Relaxed crystal structures

AlSnN (R-3m), relaxed in r2SCAN+rVV10:
{"group": "R-3m", "cell": {"a": 3.19, "c": 35.975}, "sites": [["Al", "6c", 0, 0, 0.1386], ["Sn", "6c", 0, 0, 0.0412], ["N", "6c", 0, 0, 0.1972]]}

AlSnN (P3m1), relaxed in r2SCAN+rVV10:
{"group": "P3m1", "cell": {"a": 3.143, "c": 22.092}, "sites": [["N", "1a", 0, 0, 0], ["Al", "1b", "1/3", "2/3", 0.0243], ["N", "1b", "1/3", "2/3", 0.1108], ["Al", "1a", 0, 0, 0.1359], ["N", "1a", 0, 0, 0.2222], ["Al", "1b", "1/3", "2/3", 0.2474], ["N", "1b", "1/3", "2/3", 0.3339], ["Al", "1a", 0, 0, 0.3596], ["Sn", "1a", 0, 0, 0.4846], ["Sn", "1a", 0, 0, 0.619], ["Sn", "1a", 0, 0, 0.7549], ["Sn", "1a", 0, 0, 0.8977]]}

AlSnN (P-3m1), relaxed in r2SCAN+rVV10:
{"group": "P-3m1", "cell": {"a": 3.141, "c": 13.314}, "sites": [["Al", "2c", 0, 0, 0.1381], ["N", "2d", "1/3", "2/3", 0.1367], ["Sn", "2d", "2/3", "1/3", 0.3972]]}

AlSnN (P-3m1), relaxed in r2SCAN+rVV10:
{"group": "P-3m1", "cell": {"a": 3.148, "c": 11.619}, "sites": [["Al", "2c", 0, 0, 0.1169], ["N", "2d", "1/3", "2/3", 0.1707], ["Sn", "2d", "1/3", "2/3", 0.359]]}

AlSnN (P3m1), relaxed in r2SCAN+rVV10:
{"group": "P3m1", "cell": {"a": 3.136, "c": 27.812}, "sites": [["N", "1a", 0, 0, 0], ["Al", "1b", "1/3", "2/3", 0.0193], ["N", "1b", "1/3", "2/3", 0.0881], ["Al", "1a", 0, 0, 0.1078], ["N", "1a", 0, 0, 0.1766], ["Al", "1b", "1/3", "2/3", 0.1964], ["N", "1b", "1/3", "2/3", 0.2652], ["Al", "1a", 0, 0, 0.285], ["N", "1a", 0, 0, 0.354], ["Al", "1b", "1/3", "2/3", 0.3756], ["Sn", "1a", 0, 0, 0.4733], ["Sn", "1a", 0, 0, 0.5845], ["Sn", "1a", 0, 0, 0.6926], ["Sn", "1a", 0, 0, 0.8051], ["Sn", "1a", 0, 0, 0.9184]]}

AlSnN (P3m1), relaxed in r2SCAN+rVV10:
{"group": "P3m1", "cell": {"a": 3.144, "c": 33.029}, "sites": [["N", "1a", 0, 0, 0], ["Al", "1b", "1/3", "2/3", 0.0162], ["N", "1b", "1/3", "2/3", 0.0741], ["Al", "1a", 0, 0, 0.0908], ["N", "1a", 0, 0, 0.1486], ["Al", "1b", "1/3", "2/3", 0.1654], ["N", "1b", "1/3", "2/3", 0.2232], ["Al", "1a", 0, 0, 0.24], ["N", "1a", 0, 0, 0.2977], ["Al", "1b", "1/3", "2/3", 0.3146], ["N", "1b", "1/3", "2/3", 0.3724], ["Al", "1a", 0, 0, 0.3896], ["Sn", "1a", 0, 0, 0.4734], ["Sn", "1a", 0, 0, 0.5632], ["Sn", "1a", 0, 0, 0.6531], ["Sn", "1a", 0, 0, 0.7451], ["Sn", "1a", 0, 0, 0.8369], ["Sn", "1a", 0, 0, 0.9316]]}

AlSnN (P3m1), relaxed in r2SCAN+rVV10:
{"group": "P3m1", "cell": {"a": 3.14, "c": 143.379}, "sites": [["N", "1a", 0, 0, 0], ["Al", "1b", "1/3", "2/3", 0.0038], ["N", "1b", "1/3", "2/3", 0.0171], ["Al", "1a", 0, 0, 0.021], ["N", "1a", 0, 0, 0.0343], ["Al", "1b", "1/3", "2/3", 0.0383], ["N", "1b", "1/3", "2/3", 0.0515], ["Al", "1a", 0, 0, 0.0555], ["N", "1a", 0, 0, 0.0687], ["Al", "1b", "1/3", "2/3", 0.0727], ["N", "1b", "1/3", "2/3", 0.086], ["Al", "1a", 0, 0, 0.0899], ["N", "1a", 0, 0, 0.1032], ["Al", "1b", "1/3", "2/3", 0.1071], ["N", "1b", "1/3", "2/3", 0.1204], ["Al", "1a", 0, 0, 0.1244], ["N", "1a", 0, 0, 0.1376], ["Al", "1b", "1/3", "2/3", 0.1416], ["N", "1b", "1/3", "2/3", 0.1548], ["Al", "1a", 0, 0, 0.1588], ["N", "1a", 0, 0, 0.1721], ["Al", "1b", "1/3", "2/3", 0.176], ["N", "1b", "1/3", "2/3", 0.1893], ["Al", "1a", 0, 0, 0.1932], ["N", "1a", 0, 0, 0.2065], ["Al", "1b", "1/3", "2/3", 0.2105], ["N", "1b", "1/3", "2/3", 0.2237], ["Al", "1a", 0, 0, 0.2277], ["N", "1a", 0, 0, 0.241], ["Al", "1b", "1/3", "2/3", 0.2449], ["N", "1b", "1/3", "2/3", 0.2582], ["Al", "1a", 0, 0, 0.2621], ["N", "1a", 0, 0, 0.2754], ["Al", "1b", "1/3", "2/3", 0.2793], ["N", "1b", "1/3", "2/3", 0.2926], ["Al", "1a", 0, 0, 0.2966], ["N", "1a", 0, 0, 0.3098], ["Al", "1b", "1/3", "2/3", 0.3138], ["N", "1b", "1/3", "2/3", 0.327], ["Al", "1a", 0, 0, 0.331], ["N", "1a", 0, 0, 0.3443], ["Al", "1b", "1/3", "2/3", 0.3482], ["N", "1b", "1/3", "2/3", 0.3615], ["Al", "1a", 0, 0, 0.3654], ["N", "1a", 0, 0, 0.3787], ["Al", "1b", "1/3", "2/3", 0.3827], ["N", "1b", "1/3", "2/3", 0.3959], ["Al", "1a", 0, 0, 0.3999], ["N", "1a", 0, 0, 0.4131], ["Al", "1b", "1/3", "2/3", 0.4171], ["N", "1b", "1/3", "2/3", 0.4304], ["Al", "1a", 0, 0, 0.4344], ["Sn", "1a", 0, 0, 0.4537], ["Sn", "1a", 0, 0, 0.4746], ["Sn", "1a", 0, 0, 0.4957], ["Sn", "1a", 0, 0, 0.5172], ["Sn", "1a", 0, 0, 0.5384], ["Sn", "1a", 0, 0, 0.5595], ["Sn", "1a", 0, 0, 0.5807], ["Sn", "1a", 0, 0, 0.6019], ["Sn", "1a", 0, 0, 0.6231], ["Sn", "1a", 0, 0, 0.6443], ["Sn", "1a", 0, 0, 0.6655], ["Sn", "1a", 0, 0, 0.6867], ["Sn", "1a", 0, 0, 0.7079], ["Sn", "1a", 0, 0, 0.7291], ["Sn", "1a", 0, 0, 0.7503], ["Sn", "1a", 0, 0, 0.7715], ["Sn", "1a", 0, 0, 0.7927], ["Sn", "1a", 0, 0, 0.8139], ["Sn", "1a", 0, 0, 0.8351], ["Sn", "1a", 0, 0, 0.8563], ["Sn", "1a", 0, 0, 0.8776], ["Sn", "1a", 0, 0, 0.8988], ["Sn", "1a", 0, 0, 0.9198], ["Sn", "1a", 0, 0, 0.9409], ["Sn", "1a", 0, 0, 0.9623], ["Sn", "1a", 0, 0, 0.9843]]}

AlSnN (Pmn21), relaxed in r2SCAN+rVV10:
{"group": "Pmn2_1", "cell": {"a": 3.184, "b": 17.237, "c": 5.182}, "sites": [["Al", "2a", 0, 0.8239, 0.0106], ["N", "2a", 0, 0.8247, 0.3764], ["Al", "2a", 0, 0.0239, 0.5057], ["N", "2a", 0, 0.0247, 0.8813], ["Al", "2a", 0, 0.1296, 0.005], ["N", "2a", 0, 0.1281, 0.3783], ["Sn", "2a", 0, 0.3244, 0.4341], ["Sn", "2a", 0, 0.4912, 0.422], ["Sn", "2a", 0, 0.6938, 0.4368]]}

AlSnN (Pmn21), relaxed in r2SCAN+rVV10:
{"group": "Pmn2_1", "cell": {"a": 3.17, "b": 28.658, "c": 5.171}, "sites": [["Al", "2a", 0, 0.8298, 0.5035], ["N", "2a", 0, 0.8305, 0.877], ["Al", "2a", 0, 0.893, 0.005], ["N", "2a", 0, 0.8928, 0.3803], ["Al", "2a", 0, 0.015, 0.5046], ["N", "2a", 0, 0.0149, 0.8808], ["Al", "2a", 0, 0.0774, 0.0039], ["N", "2a", 0, 0.0774, 0.3806], ["Al", "2a", 0, 0.1986, 0.5091], ["N", "2a", 0, 0.198, 0.8752], ["Sn", "2a", 0, 0.277, 0.9377], ["Sn", "2a", 0, 0.3939, 0.9277], ["Sn", "2a", 0, 0.4962, 0.9291], ["Sn", "2a", 0, 0.608, 0.9273], ["Sn", "2a", 0, 0.7111, 0.9349]]}

AlSnN (P3m1), relaxed in r2SCAN+rVV10:
{"group": "P3m1", "cell": {"a": 3.142, "c": 44.062}, "sites": [["Al", "1a", 0, 0, 0], ["Al", "1a", 0, 0, 0.1123], ["Al", "1a", 0, 0, 0.2242], ["Al", "1a", 0, 0, 0.3361], ["Al", "1b", "1/3", "2/3", 0.0563], ["Al", "1b", "1/3", "2/3", 0.1683], ["Al", "1b", "1/3", "2/3", 0.2802], ["Al", "1b", "1/3", "2/3", 0.3921], ["Sn", "1a", 0, 0, 0.4556], ["Sn", "1a", 0, 0, 0.5269], ["Sn", "1a", 0, 0, 0.5957], ["Sn", "1a", 0, 0, 0.6637], ["Sn", "1a", 0, 0, 0.7318], ["Sn", "1a", 0, 0, 0.8016], ["Sn", "1a", 0, 0, 0.8697], ["Sn", "1a", 0, 0, 0.9373], ["N", "1a", 0, 0, 0.0691], ["N", "1a", 0, 0, 0.181], ["N", "1a", 0, 0, 0.2929], ["N", "1a", 0, 0, 0.4044], ["N", "1b", "1/3", "2/3", 0.013], ["N", "1b", "1/3", "2/3", 0.125], ["N", "1b", "1/3", "2/3", 0.2369], ["N", "1b", "1/3", "2/3", 0.3488]]}
